Relaxed structures from a DFT study of the Lomer edge dislocation in InAs (F-43m)

They can include metastable forms and reference structures, such as a clean host or a free molecule. Learned potentials proposed many of the starting structures, and made any amorphous part.

A clean dipole's atoms and cell (140 As and 140 In atoms), relaxed in r2SCAN:
280
Lattice="21.3828 -21.7148 -2.1736 21.3855 21.7148 2.1469 0 0 8.6403" pbc="T T T"
In 21.429 -19.423 -0.013
As 23.661 -17.867 -0.014
As 19.384 -17.819 -0.013
In 26.27 -13.253 -0.016
In 21.991 -13.226 -0.014
In 17.8 -13.088 -0.011
In 13.585 -12.886 -0.009
As 28.504 -11.75 -0.018
As 24.146 -11.662 -0.015
As 19.946 -11.594 -0.012
As 11.402 -11.487 -0.007
As 15.756 -11.486 -0.01
In 9.27 -7.157 -0.005
In 13.535 -7.156 -0.009
In 17.772 -7.068 -0.011
In 21.921 -6.978 -0.014
In 26.22 -6.984 -0.017
In 30.597 -6.892 -0.019
In 34.978 -6.892 -0.021
As 11.402 -5.714 -0.007
As 7.185 -5.62 -0.006
As 15.621 -5.621 -0.008
As 19.775 -5.41 -0.013
As 24.028 -5.414 -0.015
As 28.348 -5.372 -0.018
As 37.227 -5.372 -0.023
As 32.788 -5.252 -0.02
In 10.025 -1.267 -0.006
In 12.782 -1.267 -0.008
In 5.939 -0.874 -0.003
In 16.866 -0.874 -0.011
In 1.634 -0.792 0
In 21.172 -0.792 -0.013
In 25.526 -0.764 -0.015
In 40.049 -0.764 -0.025
In 29.939 -0.699 -0.019
In 35.636 -0.699 -0.022
As 20.941 -20.919 2.147
In 19.659 -16.299 2.147
In 23.925 -16.338 2.146
As 21.84 -14.754 2.146
As 26.155 -14.815 2.144
As 17.713 -14.573 2.149
In 19.954 -10.096 2.148
In 24.159 -10.107 2.145
In 28.495 -10.146 2.142
In 15.738 -10.031 2.15
As 26.321 -8.556 2.143
As 17.861 -8.54 2.149
As 22.041 -8.509 2.146
As 30.641 -8.501 2.141
In 19.545 -3.894 2.147
In 23.803 -3.875 2.145
In 28.191 -3.805 2.142
In 37.384 -3.805 2.137
In 32.788 -3.646 2.14
As 17.36 -2.357 2.149
As 21.595 -2.298 2.147
As 25.9 -2.29 2.145
As 39.674 -2.289 2.135
As 30.366 -2.215 2.142
As 35.21 -2.215 2.138
In 13.998 2.083 2.15
In 18.437 2.26 2.147
In 22.761 2.292 2.146
In 26.996 2.323 2.144
In 38.58 2.323 2.135
In 30.936 2.864 2.142
In 34.639 2.864 2.139
As 16.113 3.738 2.149
As 20.529 3.848 2.147
As 24.805 3.895 2.146
As 28.749 4.22 2.142
As 36.826 4.22 2.138
As 32.788 4.627 2.14
In 17.921 8.462 2.149
In 22.201 8.489 2.147
In 26.39 8.626 2.144
In 30.606 8.828 2.142
As 20.045 10.052 2.148
As 24.245 10.121 2.145
As 28.435 10.228 2.143
In 26.42 14.648 2.143
In 17.973 14.731 2.15
In 22.27 14.736 2.147
As 20.163 16.301 2.148
As 24.416 16.305 2.146
In 11.403 -10.035 2.153
As 9.235 -8.613 2.155
As 13.57 -8.612 2.151
In 11.403 -4.255 2.153
In 7.315 -4.153 2.154
In 15.493 -4.153 2.152
As 9.386 -2.647 2.155
As 13.42 -2.648 2.152
As 5.447 -2.357 2.157
In 8.808 2.083 2.156
In 4.37 2.26 2.159
As 11.403 3.323 2.153
As 6.694 3.739 2.157
In 9.254 8.291 2.155
In 13.554 8.291 2.152
As 11.404 9.943 2.153
As 15.687 9.964 2.151
In 21.429 -19.423 4.307
As 23.661 -17.867 4.306
As 19.384 -17.819 4.307
In 26.27 -13.253 4.304
In 21.991 -13.226 4.307
In 17.8 -13.088 4.309
In 13.585 -12.886 4.311
As 28.504 -11.75 4.302
As 24.146 -11.662 4.305
As 19.946 -11.594 4.308
As 11.402 -11.488 4.313
As 15.756 -11.486 4.31
In 9.27 -7.157 4.315
In 13.536 -7.157 4.311
In 17.772 -7.068 4.31
In 21.921 -6.979 4.306
In 26.22 -6.983 4.303
In 30.597 -6.892 4.301
In 34.978 -6.892 4.299
As 11.402 -5.714 4.313
As 7.185 -5.62 4.314
As 15.621 -5.62 4.312
As 19.775 -5.41 4.308
As 24.028 -5.415 4.305
As 28.348 -5.372 4.302
As 37.227 -5.372 4.298
As 32.787 -5.252 4.3
In 10.026 -1.266 4.314
In 12.783 -1.267 4.312
In 5.94 -0.874 4.317
In 16.866 -0.874 4.309
In 1.634 -0.792 4.319
In 21.172 -0.792 4.307
In 25.527 -0.764 4.305
In 40.049 -0.764 4.295
In 29.938 -0.7 4.302
In 35.637 -0.699 4.298
As 8.237 0.633 4.317
As 14.569 0.633 4.31
As 3.901 0.762 4.319
As 18.906 0.762 4.307
As 23.248 0.795 4.306
As 27.607 0.852 4.305
As 37.969 0.853 4.295
As 31.546 1.422 4.301
As 34.029 1.423 4.299
In 11.404 4.973 4.313
In 6.887 5.287 4.317
In 15.92 5.287 4.31
In 20.266 5.377 4.307
In 24.532 5.415 4.306
In 28.648 5.703 4.302
In 36.928 5.704 4.298
In 32.788 6.031 4.3
As 9.232 6.67 4.315
As 13.575 6.67 4.312
As 18.035 6.9 4.309
As 22.351 6.961 4.307
As 26.476 7.142 4.304
As 30.609 7.386 4.302
As 34.967 7.387 4.298
In 11.404 11.56 4.313
In 15.697 11.569 4.311
In 20.033 11.607 4.309
In 24.237 11.619 4.305
In 28.453 11.683 4.303
As 13.551 13.213 4.312
As 17.871 13.159 4.31
As 22.15 13.206 4.307
As 26.331 13.175 4.304
In 20.389 17.84 4.308
In 24.647 17.821 4.306
As 22.597 19.417 4.307
As 20.941 -20.919 6.467
In 19.659 -16.299 6.468
In 23.925 -16.338 6.466
As 21.84 -14.754 6.467
As 26.155 -14.814 6.464
As 17.713 -14.573 6.469
In 19.954 -10.096 6.468
In 24.159 -10.107 6.465
In 28.494 -10.146 6.462
In 11.403 -10.035 6.473
In 15.738 -10.031 6.47
As 9.235 -8.613 6.475
As 13.57 -8.612 6.471
As 26.321 -8.556 6.463
As 17.861 -8.54 6.47
As 22.041 -8.509 6.467
As 30.641 -8.501 6.461
In 11.403 -4.255 6.473
In 7.315 -4.153 6.474
In 15.493 -4.153 6.472
In 19.545 -3.894 6.468
In 23.803 -3.875 6.465
In 28.191 -3.805 6.463
In 37.385 -3.805 6.458
In 32.788 -3.646 6.46
As 9.386 -2.647 6.474
As 13.42 -2.648 6.472
As 5.447 -2.357 6.477
As 17.36 -2.357 6.469
As 21.595 -2.298 6.467
As 25.9 -2.289 6.465
As 39.675 -2.289 6.455
As 30.366 -2.215 6.462
As 35.21 -2.215 6.458
In 8.809 2.083 6.477
In 13.998 2.083 6.47
In 4.37 2.26 6.48
In 18.437 2.26 6.467
In 22.761 2.292 6.466
In 26.996 2.323 6.465
In 38.58 2.323 6.455
In 30.936 2.864 6.461
In 34.638 2.864 6.459
As 11.403 3.323 6.473
As 6.694 3.739 6.477
As 16.113 3.738 6.47
As 20.529 3.848 6.467
As 24.805 3.896 6.466
As 28.749 4.22 6.462
As 36.826 4.22 6.458
As 32.787 4.627 6.46
In 9.254 8.291 6.475
In 13.554 8.29 6.472
In 17.921 8.462 6.469
In 22.201 8.489 6.467
In 26.39 8.626 6.464
In 30.606 8.828 6.462
As 11.404 9.943 6.473
As 15.687 9.964 6.471
As 20.044 10.052 6.469
As 24.245 10.121 6.465
As 28.435 10.228 6.463
In 26.42 14.647 6.464
In 17.972 14.731 6.47
In 22.27 14.736 6.467
As 20.163 16.301 6.468
As 24.416 16.305 6.466
As 8.237 0.632 8.637
As 14.569 0.633 8.63
As 3.9 0.762 8.64
As 18.905 0.762 8.627
As 23.248 0.795 8.626
As 27.607 0.851 8.625
As 37.969 0.852 8.615
As 31.546 1.423 8.621
As 34.028 1.423 8.619
In 11.404 4.973 8.634
In 6.887 5.287 8.637
In 15.92 5.287 8.63
In 20.266 5.377 8.628
In 24.532 5.415 8.626
In 28.648 5.704 8.622
In 36.928 5.704 8.618
In 32.788 6.031 8.62
As 9.232 6.67 8.635
As 13.575 6.67 8.632
As 18.035 6.9 8.629
As 22.351 6.961 8.627
As 26.476 7.141 8.624
As 30.609 7.386 8.622
As 34.967 7.386 8.618
In 11.405 11.56 8.634
In 15.697 11.569 8.631
In 20.033 11.607 8.629
In 24.237 11.619 8.625
In 28.453 11.683 8.623
As 13.551 13.213 8.632
As 17.871 13.159 8.63
As 22.15 13.206 8.627
As 26.33 13.175 8.624
In 20.389 17.84 8.628
In 24.647 17.821 8.626
As 22.597 19.417 8.627

A clean dipole's atoms and cell (140 As and 140 In atoms), relaxed in r2SCAN:
280
Lattice="23.1686 -21.5776 -1.9086 19.8889 21.5776 2.2133 0 0 8.6403" pbc="T T T"
In 6.458 -2.3 0.044
In 15.031 -2.335 0.042
As 4.315 -0.767 0.035
In 14.848 -8.546 0.099
In 10.612 -8.424 0.068
As 17.007 -7.068 0.124
As 8.461 -6.9 0.055
As 12.776 -6.916 0.071
In 10.761 -2.301 0.059
As 8.629 -0.758 0.052
As 12.927 -0.76 0.059
As 21.12 -19.284 0.248
In 19.082 -14.701 0.21
As 16.951 -13.154 0.159
As 21.253 -13.196 0.218
In 23.419 -8.693 0.223
In 19.134 -8.619 0.158
As 21.31 -7.129 0.159
In 23.124 -2.789 0.242
In 27.079 -2.683 0.224
In 23.258 -20.821 0.266
In 23.418 -14.698 0.252
In 27.749 -14.687 0.289
As 25.595 -13.166 0.27
As 29.917 -13.14 0.318
In 27.877 -8.583 0.326
In 32.116 -8.427 0.342
As 25.622 -7.237 0.321
As 29.95 -6.889 0.343
In 36.504 -2.254 0.332
In 40.865 -2.303 0.32
As 38.72 -0.763 0.309
As 34.386 -0.673 0.287
As 34.193 -6.767 0.415
In 32.007 -1.873 0.62
As 21.065 -1.531 1.238
In 30.353 0.616 1.522
As 19.141 -4.105 2.036
In 17.421 0.705 2.145
In 8.519 -5.37 2.214
In 12.813 -5.389 2.228
As 14.975 -3.874 2.211
As 6.38 -3.831 2.204
As 10.686 -3.835 2.219
In 4.412 0.763 2.195
In 8.74 0.773 2.212
In 13.077 0.773 2.217
In 26.182 0.979 2.205
As 2.266 2.293 2.183
As 6.589 2.303 2.207
As 10.922 2.308 2.219
As 15.278 2.294 2.193
As 19.635 2.255 2.22
As 28.436 2.434 2.157
In 8.899 6.91 2.224
In 13.187 6.941 2.222
In 17.494 6.941 2.23
In 21.802 6.969 2.249
In 26.206 7.074 2.241
As 11.037 8.495 2.235
As 15.336 8.509 2.241
As 19.644 8.509 2.24
As 23.977 8.51 2.239
In 17.545 13.141 2.24
In 21.876 13.123 2.24
As 15.393 14.697 2.242
As 19.725 14.666 2.237
As 24.035 14.676 2.249
In 22.027 19.272 2.24
As 19.881 20.804 2.229
In 16.965 -11.634 2.315
In 12.698 -11.533 2.254
As 14.859 -10.051 2.263
As 19.135 -10.135 2.322
In 16.997 -5.562 2.286
In 21.273 -5.615 2.315
In 21.985 1.009 2.325
As 24.117 2.627 2.301
In 30.439 7.059 2.282
As 32.599 8.541 2.309
As 28.325 8.629 2.273
In 26.182 13.144 2.258
In 13.187 13.215 2.272
In 21.192 -17.756 2.406
In 25.51 -17.755 2.434
As 19.056 -16.217 2.374
As 23.365 -16.224 2.413
As 27.684 -16.216 2.449
In 21.263 -11.686 2.376
In 25.642 -11.642 2.43
As 23.441 -10.192 2.386
As 23.539 -4.206 2.415
As 27.654 -4.067 2.39
In 34.518 0.872 2.429
As 32.342 2.324 2.375
As 36.722 2.329 2.442
In 34.672 6.915 2.36
In 29.979 -11.611 2.481
As 27.822 -10.103 2.481
As 32.085 -9.981 2.499
In 25.643 -5.771 2.489
In 30.006 -5.332 2.507
As 36.438 -3.787 2.496
In 38.833 0.766 2.465
In 34.166 -5.178 2.59
As 31.983 -3.536 2.731
In 19.194 -2.528 4.097
As 17.199 -0.819 4.296
In 28.415 3.971 4.338
In 14.848 -8.546 4.419
In 10.612 -8.424 4.388
As 17.007 -7.068 4.444
As 8.461 -6.9 4.375
As 12.776 -6.916 4.391
In 6.458 -2.3 4.364
In 10.761 -2.301 4.379
In 15.031 -2.335 4.362
As 4.315 -0.767 4.355
As 8.629 -0.758 4.372
As 12.927 -0.76 4.379
As 22.981 -0.161 4.445
As 27.133 -0.181 4.379
In 6.665 3.834 4.367
In 10.989 3.843 4.38
In 15.312 3.841 4.358
In 19.668 3.833 4.384
As 8.838 5.376 4.383
As 13.156 5.394 4.379
As 17.49 5.382 4.387
As 21.813 5.432 4.41
As 26.286 5.57 4.397
As 30.478 5.566 4.442
In 11.067 10.045 4.398
In 19.667 10.049 4.4
In 23.994 10.048 4.401
In 15.343 10.068 4.404
In 28.32 10.135 4.433
As 13.189 11.648 4.427
As 17.516 11.601 4.4
As 21.838 11.586 4.4
As 26.139 11.616 4.418
As 30.485 11.636 4.443
In 15.424 16.235 4.401
In 19.775 16.202 4.396
In 24.097 16.207 4.409
As 17.623 17.742 4.39
As 21.95 17.741 4.4
In 19.082 -14.701 4.53
As 16.951 -13.154 4.479
As 21.253 -13.196 4.538
In 23.419 -8.693 4.543
In 19.134 -8.619 4.478
As 21.31 -7.129 4.479
In 27.079 -2.683 4.544
In 32.487 3.874 4.541
In 24.12 4.104 4.454
As 34.653 5.39 4.524
In 23.258 -20.821 4.586
As 21.12 -19.284 4.568
In 23.418 -14.698 4.572
In 27.749 -14.687 4.609
As 25.595 -13.166 4.59
As 29.917 -13.14 4.638
In 27.877 -8.583 4.646
As 25.622 -7.237 4.641
In 23.124 -2.789 4.562
In 40.865 -2.303 4.64
As 38.72 -0.763 4.629
As 34.386 -0.673 4.608
In 36.78 3.847 4.596
In 32.116 -8.427 4.662
As 29.95 -6.889 4.663
As 34.193 -6.767 4.736
In 36.504 -2.254 4.652
In 32.007 -1.873 4.941
As 21.065 -1.531 5.558
In 30.353 0.616 5.842
As 19.141 -4.105 6.356
In 8.519 -5.37 6.534
In 12.813 -5.389 6.548
As 14.975 -3.874 6.531
As 6.38 -3.831 6.524
As 10.686 -3.835 6.539
In 17.421 0.705 6.465
In 4.412 0.763 6.515
In 8.74 0.773 6.533
In 13.077 0.773 6.538
In 26.182 0.979 6.525
As 2.266 2.293 6.503
As 6.589 2.303 6.527
As 10.922 2.308 6.539
As 15.278 2.294 6.513
As 19.634 2.255 6.54
As 28.436 2.434 6.477
In 8.899 6.91 6.545
In 13.187 6.941 6.542
As 19.881 20.804 6.549
In 16.965 -11.634 6.635
In 12.698 -11.533 6.574
As 14.859 -10.051 6.583
As 19.135 -10.135 6.642
In 16.997 -5.562 6.606
In 21.273 -5.615 6.636
In 21.985 1.009 6.645
As 24.117 2.627 6.621
In 17.494 6.941 6.55
In 21.802 6.969 6.569
In 26.206 7.074 6.561
In 30.439 7.059 6.603
As 11.037 8.495 6.555
As 15.336 8.509 6.561
As 19.644 8.509 6.56
As 23.977 8.51 6.559
As 32.599 8.541 6.629
As 28.325 8.629 6.593
In 17.545 13.141 6.56
In 21.876 13.123 6.56
In 26.182 13.144 6.579
In 13.187 13.215 6.592
As 15.393 14.697 6.562
As 19.725 14.666 6.557
As 24.035 14.676 6.569
In 22.027 19.272 6.56
In 21.192 -17.756 6.726
As 19.056 -16.217 6.694
As 23.365 -16.224 6.733
In 21.263 -11.686 6.696
As 23.441 -10.192 6.706
As 23.539 -4.206 6.735
As 27.654 -4.067 6.711
In 34.518 0.872 6.749
As 32.342 2.324 6.695
In 34.672 6.915 6.68
In 25.51 -17.755 6.754
As 27.684 -16.216 6.769
In 25.642 -11.642 6.75
In 29.979 -11.611 6.801
As 27.822 -10.103 6.801
As 32.085 -9.981 6.819
In 25.643 -5.771 6.809
In 30.006 -5.332 6.827
As 36.438 -3.787 6.816
In 38.833 0.766 6.785
As 36.722 2.329 6.762
In 34.166 -5.178 6.91
As 31.983 -3.536 7.051
In 19.194 -2.528 8.417
As 17.199 -0.819 8.616
As 27.133 -0.181 8.699
In 6.665 3.834 8.687
In 10.989 3.843 8.7
In 15.312 3.841 8.678
In 19.668 3.833 8.704
In 28.415 3.971 8.658
As 8.838 5.376 8.703
As 13.156 5.394 8.699
As 17.49 5.382 8.708
As 21.813 5.432 8.73
As 26.286 5.57 8.717
In 11.067 10.045 8.719
In 19.667 10.049 8.72
In 23.994 10.048 8.721
In 15.343 10.068 8.725
As 13.189 11.648 8.747
As 17.516 11.601 8.72
As 21.838 11.586 8.72
As 26.139 11.616 8.739
In 15.424 16.235 8.721
In 19.775 16.202 8.717
In 24.097 16.207 8.729
As 17.623 17.742 8.71
As 21.95 17.741 8.721
As 22.981 -0.161 8.765
In 24.12 4.104 8.775
As 34.653 5.39 8.844
As 30.478 5.566 8.763
In 28.32 10.135 8.753
As 30.485 11.636 8.763
In 36.78 3.847 8.916
In 32.487 3.874 8.861

A clean dipole's atoms and cell (140 As and 140 In atoms), relaxed in r2SCAN:
280
Lattice="21.7587 -21.4772 -2.1601 21.5601 21.4772 2.1601 0 0 8.6403" pbc="T T T"
As 11.99 -7.095 -0.151
As 16.168 -13.024 -0.06
In 14.128 -8.582 -0.11
In 9.816 -8.527 -0.112
As 16.286 -7.136 -0.087
As 7.799 -6.885 -0.139
In 21.931 -20.726 0.008
As 19.886 -19.13 0.006
In 18.28 -14.555 -0.021
In 22.591 -14.513 0.004
In 26.889 -14.499 0.033
As 20.448 -13.016 -0.02
As 24.777 -12.932 0.027
In 18.454 -8.596 -0.045
In 22.751 -8.432 0.008
As 20.529 -7.003 -0.004
As 24.876 -6.85 0.023
In 18.067 -2.456 -0.044
In 6.064 -2.353 -0.026
In 22.211 -2.409 0.048
In 40.914 -2.36 0.025
In 26.539 -2.116 -0.012
As 4.03 -0.752 -0.003
As 8.242 -0.817 0
As 38.869 -0.756 0.026
As 24.131 -0.69 0.014
As 34.63 -0.635 0.011
As 29.142 -13.003 0.066
In 31.526 -8.275 0.123
In 27.171 -8.233 0.079
As 29.367 -6.61 0.126
In 36.619 -2.302 0.063
As 20.036 -0.813 0.13
As 33.769 -6.751 0.184
In 32.149 -1.781 0.382
In 31.084 0.771 1.379
As 14.167 -4.061 1.748
As 10.067 -3.9 1.914
In 12.037 -5.579 1.96
In 16.265 -5.625 2.026
In 7.905 -5.423 2.045
In 27.384 1.022 1.978
As 29.377 2.692 1.962
In 27.073 7.081 2.043
In 31.341 7.141 2.05
As 18.104 -16.051 2.142
In 16.247 -11.553 2.1
In 11.965 -11.459 2.062
In 20.58 -11.527 2.146
As 18.411 -10.065 2.116
As 14.135 -10.018 2.062
In 20.438 -5.482 2.14
As 18.249 -3.974 2.114
As 5.834 -3.863 2.132
In 15.686 -0.09 2.112
As 33.072 2.506 2.119
As 25.291 2.605 2.091
In 35.559 6.965 2.097
As 24.902 8.55 2.106
As 29.19 8.611 2.057
As 33.51 8.577 2.058
In 27.183 13.083 2.074
As 25.033 14.553 2.139
In 20.181 -17.618 2.164
In 24.451 -17.601 2.172
As 22.367 -16.033 2.165
As 26.668 -16.033 2.192
In 24.929 -11.393 2.195
As 22.72 -9.955 2.166
As 27.136 -9.835 2.235
In 24.805 -5.309 2.184
As 22.499 -3.896 2.209
As 36.264 -3.818 2.233
As 26.882 -3.676 2.161
In 8.612 0.654 2.191
In 39.261 0.749 2.181
In 4.414 0.752 2.16
In 23.5 0.755 2.175
In 35.06 0.871 2.152
As 6.635 2.334 2.18
As 2.37 2.355 2.174
As 21.288 2.362 2.224
As 37.257 2.384 2.164
In 9.495 6.85 2.214
In 22.768 7.003 2.156
As 20.493 8.339 2.217
In 18.509 12.928 2.219
In 22.859 12.993 2.156
As 16.405 14.511 2.231
As 20.718 14.495 2.18
In 23.407 19.123 2.158
As 21.36 20.717 2.17
In 29.273 -11.449 2.255
As 31.492 -9.911 2.28
In 29.334 -4.966 2.295
In 19.367 0.647 2.287
In 13.968 6.515 2.299
In 18.368 6.673 2.305
As 11.821 8.232 2.278
As 16.132 8.168 2.282
In 14.126 13.047 2.295
In 33.849 -5.133 2.357
As 16.99 2.128 2.412
As 31.717 -3.419 2.494
As 11.079 1.773 2.469
As 12.442 -0.221 3.294
In 10.452 -2.27 3.949
In 14.287 -2.938 4.048
As 12.028 -7.044 4.131
As 28.224 -0.227 4.142
In 29.3 4.152 4.132
In 14.15 -8.553 4.211
In 9.855 -8.499 4.179
As 16.287 -7.067 4.208
As 7.775 -6.934 4.19
As 27.13 5.621 4.2
As 31.363 5.706 4.209
In 29.191 10.054 4.225
As 31.371 11.491 4.204
As 27.08 11.582 4.23
In 21.922 -20.725 4.329
As 19.878 -19.129 4.325
As 24.115 -19.117 4.329
In 18.283 -14.558 4.3
In 22.6 -14.519 4.33
As 16.172 -13.026 4.263
As 20.455 -13.025 4.307
In 18.433 -8.566 4.257
In 22.741 -8.424 4.317
As 20.52 -6.989 4.298
As 24.875 -6.852 4.342
In 17.915 -2.566 4.317
In 6.125 -2.381 4.306
In 40.927 -2.358 4.345
In 26.503 -2.125 4.312
As 4.091 -0.762 4.318
As 38.878 -0.757 4.346
As 24.078 -0.698 4.338
As 34.632 -0.634 4.331
In 6.994 3.848 4.343
In 37.497 3.879 4.319
In 25.05 4.049 4.252
In 33.308 3.977 4.291
As 22.853 5.517 4.318
As 35.46 5.49 4.261
In 24.931 10.047 4.261
As 22.733 11.472 4.313
In 20.926 16.024 4.339
In 25.213 16.058 4.303
As 18.842 17.596 4.35
As 23.126 17.61 4.322
In 26.904 -14.505 4.364
As 29.182 -13.049 4.419
As 24.788 -12.94 4.353
In 31.53 -8.274 4.442
In 27.168 -8.229 4.391
As 29.368 -6.612 4.444
In 22.113 -2.373 4.354
In 36.622 -2.3 4.383
As 19.854 -0.85 4.424
As 8.323 -0.82 4.353
In 11.382 3.652 4.409
In 20.838 3.829 4.391
As 9.302 5.301 4.374
In 16.17 9.786 4.439
In 11.85 9.862 4.441
In 20.564 9.908 4.351
As 18.37 11.37 4.38
In 16.59 16.055 4.387
As 33.772 -6.751 4.504
As 13.895 4.857 4.48
As 18.436 5.09 4.513
As 14.05 11.436 4.452
As 15.792 -0.954 4.558
In 32.149 -1.782 4.696
In 16.286 3.364 4.663
In 31.048 0.763 5.685
In 12.298 0.092 5.925
As 10.084 -3.86 6.138
In 11.945 -5.65 6.329
In 7.926 -5.401 6.312
As 14.124 -4.24 6.277
In 27.358 1.027 6.305
As 29.356 2.697 6.274
In 11.959 -11.451 6.376
In 16.249 -11.549 6.418
As 14.134 -10.017 6.366
As 18.403 -10.046 6.42
In 16.311 -5.67 6.41
As 33.047 2.497 6.443
As 25.261 2.607 6.411
In 35.563 6.965 6.418
In 27.073 7.078 6.37
In 31.341 7.137 6.371
As 24.915 8.564 6.426
As 29.189 8.603 6.385
As 33.509 8.571 6.382
In 27.158 13.05 6.4
In 20.191 -17.619 6.484
In 24.472 -17.609 6.495
As 18.112 -16.054 6.463
As 22.384 -16.041 6.488
As 26.703 -16.05 6.517
In 20.57 -11.514 6.458
In 24.917 -11.385 6.51
As 22.71 -9.941 6.481
As 27.118 -9.818 6.547
In 20.468 -5.514 6.474
In 24.803 -5.307 6.498
As 18.291 -4.016 6.478
As 5.831 -3.875 6.458
As 22.498 -3.887 6.504
As 26.883 -3.68 6.482
In 8.61 0.726 6.522
In 39.253 0.75 6.501
In 4.397 0.756 6.481
In 23.47 0.751 6.5
In 35.048 0.874 6.474
As 21.232 2.325 6.531
As 6.599 2.356 6.502
As 37.249 2.385 6.483
In 22.788 7.013 6.473
As 20.537 8.39 6.523
In 18.51 12.922 6.537
In 22.848 12.982 6.479
As 20.714 14.492 6.5
As 25.024 14.543 6.457
In 23.441 19.129 6.479
As 21.382 20.714 6.49
In 29.252 -11.418 6.554
As 31.488 -9.905 6.598
In 29.336 -4.967 6.612
As 36.264 -3.819 6.552
In 19.327 0.573 6.629
As 10.906 2.217 6.564
In 13.941 6.517 6.635
In 9.539 6.763 6.62
In 18.421 6.768 6.581
As 11.815 8.231 6.612
As 16.127 8.171 6.601
In 14.128 13.046 6.614
As 16.406 14.508 6.55
In 33.847 -5.131 6.677
As 31.716 -3.414 6.814
As 16.777 1.506 6.953
In 14.014 -2.502 8.196
As 16.032 -0.715 8.227
In 10.249 -2.45 8.344
As 12.213 -0.716 8.401
As 28.262 -0.218 8.447
In 29.312 4.141 8.455
As 27.143 5.613 8.522
As 31.368 5.704 8.531
In 29.205 10.069 8.537
As 31.381 11.52 8.509
In 37.505 3.877 8.639
In 33.317 3.981 8.604
In 25.061 4.05 8.577
As 22.871 5.521 8.631
As 35.469 5.489 8.58
In 24.928 10.046 8.593
As 22.727 11.466 8.645
As 27.079 11.578 8.568
In 25.211 16.052 8.616
As 23.127 17.608 8.636
In 7.049 3.843 8.678
In 20.874 3.82 8.69
As 18.53 5.177 8.727
In 20.554 9.894 8.699
As 18.371 11.371 8.704
In 20.926 16.024 8.657
In 16.589 16.054 8.705
As 18.842 17.595 8.668
In 16.472 3.469 8.818
As 14 4.824 8.798
As 9.459 5.134 8.79
In 16.176 9.785 8.755
In 11.854 9.875 8.766
As 14.056 11.439 8.773
In 11.605 3.383 8.87
